Relaxed structures from a DFT study of interstitial H near the interface of amorphous SiO2 on amorphous InGaZnO4 (model 2)

They can include metastable forms and reference structures, such as a clean host or a free molecule. Learned potentials proposed many of the starting structures, and made any amorphous part.

A periodic cell (Ga20HIn20O150Si35Zn20, charge +1), relaxed in r2SCAN:
246
Lattice="11 0 0 0 11 0 0 0 26.7144" pbc="T T T"
In 10.908 9.054 0.036
O 6.876 1.261 0.075
In 8.338 5.569 0.064
O 3.476 9.012 0.113
Zn 8.872 0.923 0.228
Zn 10.54 3.222 0.523
O 7.152 3.8 0.537
Zn 5.599 0.065 0.739
O 6.832 6.869 0.762
O 9.939 7.297 0.842
O 6.545 9.403 0.91
O 9.532 10.303 1.113
Ga 2.414 10.458 1.106
Zn 2.771 7.552 1.285
Zn 0.29 5.957 1.46
H 9.393 7.473 1.616
O 9.346 2.228 1.696
Zn 2.204 2.547 1.65
O 4.061 6.218 1.731
O 4.076 0.025 1.778
O 1.32 9.075 1.754
O 0.782 4.033 1.855
O 1.468 0.822 2.076
O 9.031 5.237 2.075
Zn 10.452 0.747 2.516
In 8.021 9.575 2.468
In 7.897 3.442 2.643
In 5.826 6.688 2.608
O 3.313 3.324 2.943
O 1.478 6.709 2.883
In 2.988 5.317 3.343
O 7.545 7.741 3.419
O 6.53 2.122 3.459
Ga 4.497 10.256 3.459
O 8.845 0.05 3.619
Ga 1.471 8.468 3.623
O 6.848 5.161 3.701
O 3.42 8.773 3.652
O 6.328 10.279 3.729
Ga 8.675 5.995 3.807
In 0.17 3.689 3.852
Zn 4.694 2.455 3.952
Zn 1.864 0.77 4.185
O 0.181 1.696 4.25
O 3.801 0.653 4.446
O 9.235 4.096 4.423
O 4.523 6.384 4.433
Ga 7.255 0.831 4.584
O 10.021 6.885 4.606
O 0.83 9.992 4.555
O 1.592 4.694 5.102
Zn 10.033 0.171 5.208
Zn 6.898 8.68 5.201
Ga 5.782 5.208 5.343
Ga 3.686 7.815 5.447
O 4.517 3.778 5.458
O 1.756 7.789 5.506
O 8.618 1.446 5.75
O 5.014 9.104 5.897
O 8.316 9.641 6.106
Ga 2.791 3.668 6.175
In 0.199 6.385 6.216
O 6.646 6.81 6.169
O 6.15 1.024 6.252
O 2.443 1.839 6.344
O 7.029 4.278 6.441
Ga 1.068 9.511 6.425
In 4.229 0.189 6.51
In 9.08 3.337 6.48
O 0.019 0.033 6.904
O 3.936 6.768 7.014
O 9.528 5.341 7.215
O 2.684 9.893 7.22
Zn 6.215 2.734 7.343
Zn 7.89 0.464 7.374
Ga 0.925 1.529 7.431
O 10.964 3.094 7.428
Ga 7.724 5.859 7.368
Zn 5.522 7.821 7.49
O 10.871 8.376 7.46
Ga 9.044 8.886 7.593
O 2.857 4.182 7.919
O 8.064 2.344 8.183
O 1.067 6.13 8.211
Ga 2.978 6.032 8.375
O 8.201 7.462 8.393
O 4.411 0.664 8.585
Zn 0.09 4.503 8.793
O 8.384 10.177 8.8
Zn 3.347 2.55 8.883
O 5.405 3.096 9.036
O 5.415 8.813 9.042
O 1.683 1.455 9.106
O 7.191 5.288 9.098
Ga 0.662 7.871 9.249
In 3.521 9.765 9.163
O 2.576 7.794 9.543
O 4.194 5.823 9.801
Ga 8.732 6.201 9.838
Ga 8.606 2.739 9.878
Ga 5.655 4.685 9.945
O 0.512 9.626 10.044
Zn 9.827 10.602 10.068
O 9.972 1.539 10.178
O 9.494 4.416 10.201
O 10.338 7.108 10.252
In 7.022 8.951 10.321
In 5.255 1.358 10.457
Ga 0.706 2.008 10.536
O 1.04 3.851 10.796
O 3.676 2.67 10.861
O 7.348 2.171 11.13
Ga 3.716 7.117 11.138
O 3.5 10.633 11.059
O 7.892 7.138 11.203
O 6.096 10.644 11.318
O 8.724 9.753 11.539
Ga 2.73 3.952 11.665
O 5.894 4.766 11.775
In 1.58 10.145 11.757
Zn 10.575 4.692 11.948
O 5.327 7.899 11.857
O 0.926 1.132 12.117
O 2.997 5.716 12.234
In 9.666 7.968 12.275
O 2.726 8.297 12.276
In 7.623 0.408 12.47
Zn 6.914 3.41 12.691
In 6.698 6.434 12.792
In 4.412 9.673 12.759
O 10.797 6.325 12.863
Zn 1.483 7.075 13.179
O 0.324 9.081 13.311
O 2.569 3.457 13.432
O 6.188 1.85 13.497
O 8.084 4.754 13.534
O 10.339 3.474 13.607
O 2.462 10.507 13.807
O 9.008 0.735 13.855
In 0.952 2.12 13.916
O 8.176 7.596 13.852
O 5.64 10.483 14.189
In 3.478 5.098 14.27
O 5.286 6.249 14.421
Si 1.159 9.872 14.499
Si 9.173 4.107 14.578
Si 5.627 0.997 14.768
O 0.188 0.089 15.008
O 2.188 6.529 15.079
O 4.164 1.534 15.223
Si 9.545 10.998 15.155
O 8.297 3.038 15.429
Si 8.187 8.121 15.382
O 8.988 9.51 15.352
O 4.043 8.259 15.647
O 9.861 5.022 15.746
Si 5.313 7.254 15.731
O 1.658 2.486 15.753
O 6.623 8.155 15.833
O 1.454 8.936 15.773
O 6.609 1.157 16.061
Si 3.187 2.416 16.14
O 3.905 3.986 16.15
Si 2.535 7.782 16.069
O 9.208 0.807 16.504
Si 7.997 1.87 16.5
O 8.901 7.25 16.523
O 5.099 6.228 16.969
Si 9.418 5.837 17.079
Si 4.664 4.746 17.431
O 2.549 7.5 17.645
O 3.212 1.938 17.671
O 5.933 3.899 17.871
O 8.251 5.083 17.911
O 7.993 2.437 18.01
O 10.598 6.136 18.146
O 0.797 0.727 18.37
Si 7.418 3.845 18.521
O 3.634 4.809 18.648
Si 2.051 1.732 18.768
O 1.402 3.135 19.243
Si 2.583 7.882 19.217
O 9.916 9.707 19.197
Si 10.877 0.007 19.51
O 2.993 9.418 19.488
Si 10.871 6.497 19.707
O 1.142 7.481 19.807
O 2.914 1.049 19.963
O 3.657 7.004 20.028
O 7.39 3.872 20.133
Si 3.789 5.41 20.153
O 9.905 1.086 20.256
O 9.69 7.369 20.416
O 0.116 5.091 20.497
Si 9.297 8.935 20.532
Si 2.557 10.583 20.534
Si 1.254 3.938 20.639
O 0.956 10.508 20.628
O 5.24 5.181 20.752
O 7.696 8.982 20.861
O 2.642 4.689 21.027
Si 6.494 4.407 21.371
Si 9.34 0.547 21.685
O 7.716 0.482 21.754
O 0.971 2.812 21.77
O 9.788 9.943 21.766
O 3.173 10.473 21.999
Si 7.215 9.95 22.1
O 5.895 3.172 22.23
O 5.626 9.754 22.205
O 7.32 5.441 22.27
O 9.957 1.476 22.852
Si 4.433 10.507 22.98
Si 0.397 2.169 23.121
O 5.003 0.963 23.38
O 9.588 4.95 23.431
O 8.802 7.385 23.391
Si 8.241 5.865 23.522
Si 5.34 2.52 23.575
O 7.81 9.722 23.605
O 1.286 1.08 23.961
O 3.924 3.157 24.125
O 0.396 3.342 24.226
O 0.935 5.869 24.336
Si 8.821 8.692 24.348
O 3.941 9.803 24.346
Si 10.751 4.778 24.505
O 6.454 2.787 24.738
O 3.15 7.261 24.805
O 10.268 9.198 24.813
O 7.515 5.648 24.923
Si 2.102 6.188 25.408
Si 3.968 8.555 25.356
O 5.518 8.114 25.476
Si 1.097 1.114 25.578
Si 3.426 3.307 25.649
O 8.101 8.346 25.781
O 2.826 4.784 25.866
O 10.642 1.579 26.13
O 10.217 4.755 26.064
O 2.26 2.224 26.186
O 1.449 10.669 26.217
Si 6.313 2.757 26.353
Si 6.704 8.183 26.536
O 4.687 2.916 26.633
O 1.409 6.85 26.711

A periodic cell (Ga20HIn20O150Si35Zn20, charge +1), relaxed in r2SCAN:
246
Lattice="11 0 0 0 11 0 0 0 26.7144" pbc="T T T"
In 10.94 9.135 0.013
O 6.936 1.354 0.114
In 8.42 5.69 0.071
O 3.477 9.014 0.101
H 10.861 6.827 0.214
Zn 8.954 1.021 0.255
O 7.217 3.879 0.537
Zn 10.642 3.382 0.603
O 10.091 7.226 0.715
Zn 5.691 0.134 0.772
O 6.822 6.903 0.781
O 6.598 9.445 0.921
O 9.563 10.345 1.112
Ga 2.472 10.479 1.098
Zn 2.663 7.513 1.2
O 9.44 2.3 1.747
Zn 2.209 2.562 1.708
O 3.994 6.222 1.684
O 4.138 0.037 1.77
O 1.346 9.131 1.76
O 0.851 4.098 2.024
O 1.524 0.827 2.126
O 9.008 5.285 2.121
Zn 10.775 6.256 2.356
Zn 10.494 0.733 2.521
In 8.09 9.494 2.46
In 7.882 3.422 2.613
In 5.749 6.667 2.58
O 3.402 3.317 2.944
O 1.519 6.819 2.895
In 2.892 5.275 3.24
O 6.549 2.076 3.448
Ga 4.541 10.278 3.445
O 7.495 7.698 3.46
O 8.873 0 3.611
Ga 1.574 8.573 3.615
O 6.755 5.117 3.681
O 3.484 8.791 3.677
O 6.363 10.242 3.747
In 0.084 3.624 3.91
Ga 8.499 5.974 3.859
Zn 4.735 2.446 3.992
Zn 1.895 0.807 4.246
O 0.164 1.645 4.292
O 10.124 6.683 4.349
O 9.13 4.046 4.425
O 4.45 6.322 4.408
O 3.84 0.646 4.468
Ga 7.287 0.791 4.571
O 0.871 10.013 4.589
O 1.55 4.681 5.106
Zn 10.034 0.126 5.221
Zn 6.867 8.688 5.2
Ga 5.712 5.188 5.353
Ga 3.692 7.768 5.442
O 4.515 3.712 5.544
O 1.766 7.791 5.515
O 8.625 1.409 5.759
O 5.007 9.065 5.936
O 6.629 6.788 6.136
O 8.347 9.584 6.072
Ga 2.755 3.652 6.174
In 0.223 6.362 6.156
O 6.164 0.99 6.255
O 2.382 1.824 6.306
O 6.998 4.271 6.437
Ga 1.075 9.499 6.447
In 4.254 0.138 6.516
In 9.037 3.323 6.485
O 10.997 10.998 6.938
O 3.956 6.702 7.004
O 9.509 5.379 7.067
O 2.685 9.886 7.242
Zn 6.167 2.724 7.314
Ga 7.71 5.85 7.343
Zn 7.881 0.461 7.383
Ga 0.889 1.516 7.426
O 10.923 3.084 7.441
O 10.861 8.34 7.431
Zn 5.518 7.788 7.5
Ga 9.041 8.868 7.589
O 2.794 4.153 7.932
O 8.035 2.341 8.182
O 1.059 6.119 8.195
Ga 2.971 6.01 8.373
O 8.189 7.443 8.379
O 4.412 0.653 8.584
Zn 0.178 4.46 8.814
O 8.373 10.161 8.786
Zn 3.34 2.527 8.882
O 5.387 3.092 9.025
O 5.407 8.789 9.047
O 1.671 1.446 9.092
O 7.202 5.263 9.08
Ga 0.658 7.848 9.231
In 3.52 9.752 9.174
O 2.573 7.771 9.533
O 4.193 5.806 9.796
Ga 8.73 6.189 9.826
Ga 8.609 2.735 9.865
Ga 5.661 4.676 9.932
O 0.508 9.608 10.027
Zn 9.822 10.587 10.051
O 9.967 1.525 10.165
O 9.506 4.409 10.176
O 10.329 7.103 10.239
In 7.011 8.94 10.327
In 5.266 1.359 10.449
Ga 0.702 1.986 10.533
O 1.043 3.836 10.78
O 3.667 2.643 10.86
O 7.351 2.167 11.121
Ga 3.715 7.104 11.134
O 3.49 10.617 11.063
O 7.887 7.124 11.192
O 6.091 10.641 11.312
O 8.72 9.744 11.527
Ga 2.736 3.938 11.658
In 1.569 10.125 11.75
O 5.9 4.756 11.761
Zn 10.57 4.68 11.937
O 5.323 7.892 11.856
O 0.917 1.115 12.113
O 3 5.702 12.229
In 9.662 7.957 12.263
O 2.719 8.281 12.271
In 7.62 0.401 12.465
Zn 6.92 3.404 12.685
O 10.797 6.314 12.847
In 6.696 6.424 12.787
In 4.401 9.665 12.764
Zn 1.48 7.061 13.179
O 0.317 9.071 13.304
O 2.561 3.447 13.424
O 6.187 1.848 13.49
O 8.088 4.751 13.524
O 10.34 3.47 13.6
O 9.01 0.738 13.843
O 8.175 7.591 13.841
O 2.456 10.494 13.802
In 0.947 2.109 13.911
O 5.641 10.482 14.183
In 3.47 5.085 14.271
O 5.282 6.235 14.412
Si 1.151 9.862 14.494
Si 9.176 4.107 14.573
Si 5.627 0.997 14.763
O 0.183 0.082 15.002
Si 9.538 0.001 15.148
O 2.183 6.519 15.08
O 4.16 1.529 15.215
O 8.972 9.515 15.337
O 8.297 3.04 15.423
Si 8.184 8.119 15.371
O 4.04 8.249 15.63
O 1.656 2.482 15.746
O 9.863 5.024 15.738
Si 5.31 7.243 15.72
O 6.62 8.143 15.819
O 1.448 8.925 15.766
O 6.607 1.163 16.057
Si 3.185 2.408 16.137
O 3.905 3.977 16.15
Si 2.534 7.776 16.066
O 9.204 0.81 16.495
Si 7.995 1.876 16.499
O 8.909 7.256 16.508
O 5.096 6.22 16.959
Si 9.418 5.841 17.071
Si 4.662 4.741 17.432
O 2.558 7.512 17.644
O 3.207 1.925 17.665
O 5.93 3.897 17.881
O 8.24 5.09 17.889
O 7.994 2.445 18.008
O 10.59 6.136 18.146
O 0.79 0.726 18.374
Si 7.42 3.856 18.522
O 3.631 4.815 18.645
Si 2.046 1.73 18.767
O 1.405 3.14 19.233
Si 2.582 7.89 19.219
O 9.909 9.709 19.209
Si 10.874 0.005 19.518
O 2.998 9.422 19.5
Si 10.869 6.5 19.708
O 1.134 7.493 19.795
O 2.91 1.052 19.962
O 3.648 7.005 20.031
O 7.41 3.904 20.134
Si 3.794 5.413 20.152
O 9.91 1.085 20.272
O 9.686 7.368 20.419
O 0.13 5.095 20.494
Si 9.293 8.935 20.545
Si 2.557 10.59 20.543
Si 1.263 3.936 20.635
O 0.957 10.504 20.631
O 5.253 5.198 20.734
O 7.693 8.991 20.875
O 2.655 4.681 21.026
Si 6.512 4.445 21.373
Si 9.358 0.543 21.706
O 7.735 0.492 21.779
O 0.984 2.8 21.756
O 9.792 9.935 21.781
O 3.165 10.501 22.013
Si 7.209 9.965 22.11
O 5.917 3.214 22.238
O 5.617 9.805 22.193
O 7.323 5.49 22.275
O 9.994 1.46 22.87
Si 4.433 10.559 22.984
Si 0.426 2.175 23.124
O 4.997 1.021 23.37
O 9.595 4.961 23.407
O 8.842 7.406 23.412
Si 8.259 5.888 23.529
Si 5.357 2.569 23.585
O 7.777 9.714 23.621
O 1.326 1.12 23.994
O 3.958 3.228 24.145
O 0.419 3.365 24.203
O 0.96 5.883 24.244
Si 8.825 8.72 24.359
O 3.965 9.866 24.361
Si 10.771 4.799 24.473
O 6.485 2.816 24.742
O 3.224 7.297 24.712
O 10.251 9.292 24.807
O 7.547 5.672 24.938
Si 2.118 6.269 25.306
Si 3.991 8.591 25.341
O 5.549 8.177 25.478
Si 1.145 1.205 25.612
Si 3.462 3.407 25.669
O 2.827 4.876 25.848
O 8.132 8.339 25.804
O 10.243 4.782 26.027
O 10.71 1.692 26.194
O 2.313 2.306 26.217
O 1.482 10.748 26.24
Si 6.36 2.842 26.358
O 1.392 7.035 26.521
O 4.739 3.038 26.644
Si 6.721 8.217 26.55

A periodic cell (Ga20HIn20O150Si35Zn20, net moment 1 μB), relaxed in r2SCAN:
246
Lattice="11 0 0 0 11 0 0 0 26.7144" pbc="T T T"
In 10.906 9.06 0.029
O 6.871 1.266 0.057
In 8.338 5.573 0.069
O 3.469 9.013 0.103
Zn 8.868 0.926 0.225
Zn 10.547 3.222 0.522
O 7.149 3.807 0.529
Zn 5.607 0.078 0.758
O 6.824 6.872 0.753
O 9.93 7.296 0.816
O 6.547 9.412 0.9
O 9.534 10.308 1.097
Ga 2.411 10.463 1.1
Zn 2.76 7.56 1.292
Zn 0.274 5.96 1.475
H 9.39 7.49 1.593
O 9.34 2.231 1.682
Zn 2.2 2.552 1.674
O 4.048 6.224 1.727
O 1.32 9.078 1.745
O 4.072 0.023 1.777
O 0.787 4.033 1.845
O 1.461 0.825 2.063
O 9.039 5.242 2.074
Zn 10.446 0.757 2.515
In 8.033 9.562 2.469
In 7.899 3.444 2.65
In 5.814 6.695 2.611
O 3.334 3.33 2.941
O 1.459 6.716 2.889
In 2.977 5.32 3.34
O 6.53 2.11 3.446
O 7.541 7.732 3.423
Ga 4.494 10.248 3.459
O 8.848 0.051 3.613
Ga 1.462 8.473 3.626
O 3.413 8.766 3.649
O 6.838 5.156 3.694
O 6.328 10.271 3.725
Ga 8.67 6.005 3.808
In 0.172 3.703 3.862
Zn 4.701 2.451 3.957
Zn 1.861 0.769 4.181
O 0.182 1.701 4.246
O 3.796 0.649 4.441
O 9.225 4.101 4.425
O 4.512 6.37 4.444
Ga 7.255 0.824 4.577
O 10.006 6.897 4.626
O 0.825 9.998 4.558
O 1.605 4.702 5.12
Zn 10.039 0.18 5.204
Zn 6.891 8.674 5.196
Ga 5.786 5.201 5.34
Ga 3.68 7.807 5.449
O 4.541 3.75 5.491
O 1.754 7.797 5.512
O 8.616 1.442 5.746
O 5.005 9.1 5.899
O 8.3 9.641 6.114
Ga 2.802 3.662 6.18
In 0.209 6.373 6.21
O 6.643 6.807 6.178
O 6.147 1.018 6.25
O 2.446 1.833 6.358
O 7.038 4.28 6.447
Ga 1.064 9.508 6.429
In 4.222 0.188 6.507
In 9.078 3.334 6.476
O 0.012 0.028 6.911
O 3.928 6.772 7.029
O 9.532 5.337 7.249
O 2.676 9.897 7.231
Zn 6.2 2.736 7.33
Zn 7.877 0.458 7.365
Ga 0.925 1.522 7.437
O 10.954 3.079 7.442
Ga 7.723 5.857 7.375
Zn 5.517 7.824 7.491
O 10.871 8.373 7.472
Ga 9.046 8.884 7.589
O 2.857 4.172 7.93
O 8.058 2.338 8.183
O 1.071 6.133 8.229
Ga 2.977 6.017 8.382
O 8.199 7.467 8.407
O 4.412 0.661 8.589
Zn 0.058 4.517 8.769
O 8.386 10.177 8.803
Zn 3.347 2.538 8.887
O 5.411 3.092 9.04
O 1.678 1.447 9.118
O 7.189 5.29 9.112
O 5.413 8.807 9.053
In 3.521 9.763 9.164
Ga 0.665 7.865 9.253
O 2.581 7.795 9.567
O 4.186 5.81 9.817
Ga 8.733 6.202 9.842
Ga 8.605 2.742 9.869
Ga 5.652 4.679 9.951
Zn 9.843 10.602 10.049
O 0.519 9.62 10.054
O 9.963 1.538 10.201
O 9.492 4.417 10.212
O 10.343 7.105 10.268
In 7.043 8.958 10.299
In 5.26 1.35 10.452
Ga 0.699 2.013 10.541
O 1.041 3.846 10.824
O 3.682 2.666 10.868
O 7.353 2.178 11.134
Ga 3.709 7.122 11.138
O 3.509 10.634 11.066
O 7.896 7.144 11.21
O 6.111 10.639 11.329
O 8.745 9.758 11.538
Ga 2.736 3.951 11.666
O 5.886 4.764 11.788
In 1.589 10.146 11.762
Zn 10.58 4.7 11.947
O 5.321 7.888 11.868
O 0.922 1.129 12.122
O 2.987 5.721 12.24
In 9.672 7.97 12.273
O 2.729 8.303 12.297
In 7.662 0.422 12.441
Zn 6.909 3.407 12.693
In 4.431 9.675 12.748
In 6.698 6.438 12.789
O 10.792 6.323 12.885
Zn 1.48 7.078 13.178
O 0.325 9.083 13.326
O 2.589 3.455 13.441
O 6.209 1.833 13.504
O 10.341 3.469 13.616
O 8.078 4.748 13.551
O 2.459 10.523 13.819
O 9.002 0.73 13.877
In 0.965 2.123 13.911
O 8.176 7.598 13.86
O 5.62 10.469 14.218
In 3.488 5.11 14.26
O 5.295 6.254 14.435
Si 1.161 9.877 14.506
Si 9.175 4.101 14.582
Si 5.634 0.988 14.769
O 0.19 0.088 15.028
O 2.193 6.529 15.089
O 4.175 1.548 15.22
Si 9.548 10.993 15.17
O 8.304 3.034 15.446
Si 8.189 8.119 15.388
O 8.998 9.503 15.374
Si 5.32 7.258 15.741
O 4.049 8.26 15.668
O 1.662 2.49 15.756
O 9.866 5.014 15.753
O 6.628 8.16 15.849
O 1.462 8.941 15.784
O 6.609 1.151 16.071
Si 3.195 2.425 16.132
Si 2.538 7.782 16.074
O 3.911 3.995 16.151
O 9.207 0.798 16.521
Si 7.997 1.862 16.507
O 8.896 7.241 16.53
O 5.111 6.233 16.983
Si 9.423 5.83 17.081
Si 4.669 4.75 17.431
O 3.22 1.943 17.664
O 2.546 7.497 17.653
O 5.936 3.902 17.879
O 8.263 5.074 17.922
O 7.988 2.427 18.019
O 10.605 6.137 18.145
O 0.801 0.727 18.359
Si 7.421 3.84 18.525
O 3.634 4.811 18.646
Si 2.054 1.735 18.754
O 1.403 3.138 19.229
Si 2.584 7.881 19.221
O 9.922 9.705 19.186
Si 10.879 0.007 19.497
O 2.998 9.417 19.49
Si 10.873 6.497 19.706
O 1.144 7.482 19.815
O 2.915 1.052 19.95
O 3.656 7.002 20.034
O 7.394 3.867 20.137
O 9.905 1.087 20.239
Si 3.79 5.407 20.152
O 9.69 7.37 20.409
O 0.118 5.088 20.493
Si 9.298 8.937 20.522
Si 2.559 10.589 20.528
Si 1.254 3.932 20.631
O 0.959 10.511 20.616
O 5.241 5.176 20.745
O 7.697 8.985 20.846
O 2.642 4.683 21.022
Si 6.492 4.402 21.372
O 7.714 0.484 21.729
Si 9.338 0.551 21.669
O 0.97 2.798 21.75
O 9.79 9.948 21.75
O 3.177 10.489 21.992
Si 7.213 9.954 22.087
O 5.888 3.164 22.22
O 5.624 9.757 22.188
O 7.313 5.439 22.269
O 9.95 1.483 22.833
Si 4.435 10.507 22.977
Si 0.394 2.169 23.11
O 5.013 0.958 23.38
O 9.591 4.965 23.412
O 8.781 7.394 23.372
Si 8.238 5.869 23.518
Si 5.339 2.518 23.574
O 7.813 9.733 23.588
O 1.278 1.078 23.945
O 3.921 3.153 24.111
O 0.397 3.354 24.197
O 0.931 5.875 24.33
Si 8.814 8.695 24.34
O 3.936 9.792 24.328
Si 10.746 4.783 24.496
O 6.455 2.797 24.728
O 3.145 7.261 24.797
O 10.266 9.19 24.796
O 7.52 5.648 24.919
Si 2.097 6.19 25.408
Si 3.964 8.552 25.353
O 5.516 8.116 25.465
Si 1.096 1.116 25.568
Si 3.422 3.305 25.639
O 2.826 4.783 25.846
O 8.089 8.353 25.765
O 10.205 4.746 26.045
O 10.641 1.587 26.106
O 2.26 2.222 26.161
O 1.45 10.67 26.201
Si 6.314 2.764 26.347
Si 6.698 8.189 26.534
O 4.687 2.921 26.617
O 1.406 6.845 26.71

A periodic cell (Ga20HIn20O150Si35Zn20, net moment 1 μB), relaxed in r2SCAN:
246
Lattice="11 0 0 0 11 0 0 0 26.7144" pbc="T T T"
In 10.935 9.139 0.012
O 6.936 1.353 0.093
In 8.42 5.69 0.077
O 3.474 9.011 0.09
H 10.868 6.822 0.212
Zn 8.953 1.023 0.251
O 7.218 3.879 0.523
Zn 10.651 3.381 0.604
O 10.091 7.224 0.7
Zn 5.703 0.144 0.794
O 6.817 6.904 0.771
O 6.605 9.451 0.913
O 9.564 10.35 1.098
Ga 2.472 10.48 1.092
Zn 2.655 7.515 1.205
O 9.433 2.301 1.732
Zn 2.206 2.56 1.737
O 3.987 6.225 1.679
O 1.347 9.13 1.75
O 4.136 0.032 1.766
O 0.859 4.085 2.016
O 1.518 0.822 2.112
O 9.003 5.288 2.121
Zn 10.754 6.279 2.374
Zn 10.488 0.742 2.519
In 8.104 9.479 2.464
In 7.879 3.421 2.614
In 5.738 6.676 2.584
O 3.433 3.325 2.926
O 1.509 6.822 2.894
In 2.887 5.274 3.238
O 6.548 2.06 3.428
Ga 4.539 10.271 3.445
O 7.486 7.689 3.465
O 8.877 0.001 3.606
Ga 1.569 8.575 3.615
O 6.739 5.107 3.675
O 3.479 8.785 3.672
O 6.362 10.235 3.743
In 0.084 3.641 3.918
Ga 8.484 5.971 3.868
Zn 4.741 2.441 3.99
Zn 1.891 0.803 4.244
O 0.166 1.653 4.284
O 9.117 4.052 4.427
O 4.44 6.313 4.418
O 10.109 6.692 4.359
O 3.834 0.644 4.46
Ga 7.286 0.784 4.563
O 0.866 10.017 4.589
O 1.567 4.683 5.112
Zn 10.039 0.137 5.216
Zn 6.859 8.684 5.198
Ga 5.712 5.181 5.352
Ga 3.686 7.762 5.446
O 1.762 7.798 5.518
O 4.532 3.69 5.56
O 8.62 1.406 5.754
O 4.998 9.062 5.939
O 6.627 6.785 6.145
O 8.329 9.588 6.083
Ga 2.764 3.643 6.174
In 0.225 6.355 6.155
O 6.158 0.987 6.251
O 2.387 1.814 6.317
O 7.001 4.271 6.444
Ga 1.07 9.496 6.448
In 4.243 0.141 6.511
In 9.034 3.318 6.484
O 10.991 10.995 6.943
O 3.949 6.707 7.019
O 9.515 5.369 7.114
O 2.675 9.89 7.25
Zn 6.152 2.723 7.306
Zn 7.866 0.452 7.371
Ga 0.891 1.508 7.432
Ga 7.707 5.846 7.353
O 10.859 8.338 7.443
O 10.915 3.068 7.45
Zn 5.515 7.791 7.503
Ga 9.04 8.867 7.587
O 2.799 4.142 7.934
O 8.028 2.333 8.181
O 1.064 6.122 8.211
Ga 2.97 5.994 8.378
O 8.185 7.448 8.393
O 4.41 0.651 8.587
Zn 0.13 4.48 8.785
O 8.373 10.162 8.792
Zn 3.339 2.519 8.885
O 5.391 3.086 9.032
O 1.666 1.438 9.104
O 7.195 5.268 9.096
O 5.405 8.785 9.059
Ga 0.661 7.844 9.236
In 3.518 9.752 9.173
O 2.577 7.774 9.556
O 4.181 5.791 9.812
Ga 8.728 6.193 9.831
Ga 8.604 2.739 9.857
Ga 5.655 4.67 9.94
O 0.516 9.605 10.037
Zn 9.839 10.589 10.033
O 9.957 1.527 10.187
O 9.501 4.412 10.185
O 10.333 7.101 10.254
In 7.03 8.949 10.307
In 5.264 1.349 10.448
Ga 0.695 1.996 10.535
O 1.04 3.837 10.802
O 3.668 2.643 10.868
O 7.353 2.176 11.125
Ga 3.706 7.112 11.132
O 3.5 10.624 11.068
O 7.89 7.132 11.201
O 6.105 10.636 11.329
O 8.741 9.751 11.528
Ga 2.737 3.943 11.657
O 5.888 4.756 11.776
In 1.577 10.132 11.755
Zn 10.575 4.692 11.933
O 5.316 7.883 11.867
O 0.913 1.117 12.117
O 2.986 5.712 12.235
In 9.667 7.962 12.262
O 2.722 8.292 12.289
In 7.661 0.419 12.436
Zn 6.91 3.403 12.688
In 6.694 6.43 12.785
In 4.421 9.67 12.754
O 10.791 6.316 12.869
Zn 1.476 7.069 13.176
O 0.318 9.075 13.321
O 2.576 3.451 13.43
O 6.209 1.83 13.498
O 8.079 4.748 13.539
O 10.34 3.469 13.607
O 8.174 7.595 13.849
O 2.453 10.513 13.812
O 9.009 0.74 13.863
In 0.957 2.116 13.906
O 5.616 10.469 14.218
In 3.478 5.1 14.26
O 5.29 6.241 14.428
Si 1.155 9.871 14.502
Si 9.175 4.104 14.575
Si 5.632 0.989 14.767
O 0.185 0.083 15.023
O 2.188 6.523 15.089
Si 9.542 0 15.16
O 4.172 1.548 15.213
O 8.301 3.04 15.437
Si 8.187 8.121 15.377
O 8.976 9.515 15.356
O 1.658 2.487 15.747
O 9.866 5.02 15.744
Si 5.316 7.248 15.733
O 4.047 8.252 15.655
O 6.627 8.146 15.841
O 1.458 8.935 15.778
O 6.606 1.16 16.069
Si 3.189 2.42 16.129
Si 2.537 7.779 16.072
O 3.905 3.99 16.153
O 9.204 0.807 16.512
Si 7.995 1.872 16.505
O 8.914 7.255 16.515
O 5.107 6.226 16.977
Si 9.421 5.838 17.071
Si 4.664 4.746 17.433
O 3.212 1.932 17.658
O 2.552 7.506 17.651
O 5.93 3.898 17.885
O 8.243 5.09 17.894
O 7.992 2.444 18.015
O 10.595 6.132 18.147
O 0.793 0.727 18.365
Si 7.42 3.856 18.523
O 3.632 4.816 18.648
Si 2.048 1.734 18.755
O 1.406 3.142 19.223
Si 2.58 7.887 19.223
O 9.916 9.705 19.2
Si 10.876 0.006 19.508
O 2.998 9.42 19.499
Si 10.87 6.497 19.708
O 1.134 7.491 19.804
O 2.913 1.054 19.949
O 3.646 7.004 20.038
O 7.411 3.907 20.134
Si 3.794 5.411 20.155
O 9.907 1.084 20.257
O 9.685 7.367 20.413
O 0.13 5.09 20.493
Si 9.295 8.935 20.537
Si 2.559 10.594 20.536
Si 1.262 3.931 20.63
O 0.959 10.509 20.622
O 5.252 5.197 20.737
O 7.694 8.992 20.863
O 2.653 4.676 21.025
Si 6.512 4.442 21.374
Si 9.355 0.545 21.692
O 0.982 2.786 21.74
O 7.732 0.49 21.758
O 9.794 9.939 21.768
O 3.17 10.51 22.003
Si 7.21 9.965 22.1
O 5.917 3.204 22.226
O 5.617 9.8 22.18
O 7.321 5.487 22.274
O 9.985 1.467 22.853
Si 4.437 10.555 22.979
Si 0.422 2.172 23.115
O 5.009 1.013 23.363
O 9.601 4.973 23.393
O 8.83 7.413 23.395
Si 8.261 5.891 23.527
Si 5.361 2.564 23.58
O 7.783 9.722 23.607
O 1.317 1.113 23.978
O 3.959 3.22 24.128
O 0.42 3.371 24.179
O 0.964 5.883 24.235
O 3.96 9.855 24.345
Si 8.824 8.721 24.353
Si 10.772 4.802 24.466
O 6.492 2.82 24.727
O 3.229 7.291 24.702
O 10.254 9.284 24.793
O 7.555 5.673 24.934
Si 2.122 6.265 25.302
Si 3.993 8.586 25.337
O 5.553 8.182 25.466
Si 1.146 1.201 25.602
Si 3.462 3.398 25.657
O 2.832 4.869 25.827
O 8.127 8.343 25.791
O 10.24 4.776 26.014
O 10.712 1.696 26.173
O 2.318 2.296 26.189
O 1.484 10.743 26.225
Si 6.364 2.842 26.347
O 1.397 7.027 26.515
Si 6.72 8.223 26.549
O 4.743 3.035 26.624
